Relaxed crystal structures

In3AsP2 (Cc), relaxed in r2SCAN:
{"group": "Cc", "cell": {"a": 7.314, "b": 12.672, "c": 7.312, "beta": 109.45}, "sites": [["In", "4a", 0, 0.083, 0], ["In", "4a", 0.0097, 0.2459, 0.5007], ["In", "4a", 0.0119, 0.4124, 0.0085], ["As", "4a", 0.3821, 0.0842, 0.1275], ["P", "4a", 0.3819, 0.2517, 0.6284], ["P", "4a", 0.3825, 0.417, 0.1282]]}

BaSn2P2 (P42mc), relaxed in r2SCAN:
{"group": "P4_2mc", "cell": {"a": 8.135, "c": 9.145}, "sites": [["Ba", "2b", 0.5, 0.5, 0], ["Ba", "2c", 0, 0.5, -0.0384], ["Sn", "4d", 0.1762, 0, 0.1361], ["Sn", "4d", 0.3284, 0, 0.8659], ["P", "8f", 0.2681, 0.2719, 0.2374]]}

RhP2 (P21/c), relaxed in r2SCAN:
{"group": "P2_1/c", "cell": {"a": 5.766, "b": 5.81, "c": 5.858, "beta": 112.47}, "sites": [["Rh", "4e", 0.2278, 0.0016, 0.2105], ["P", "4e", 0.1656, 0.1226, 0.813], ["P", "4e", 0.3398, 0.6198, 0.1335]]}
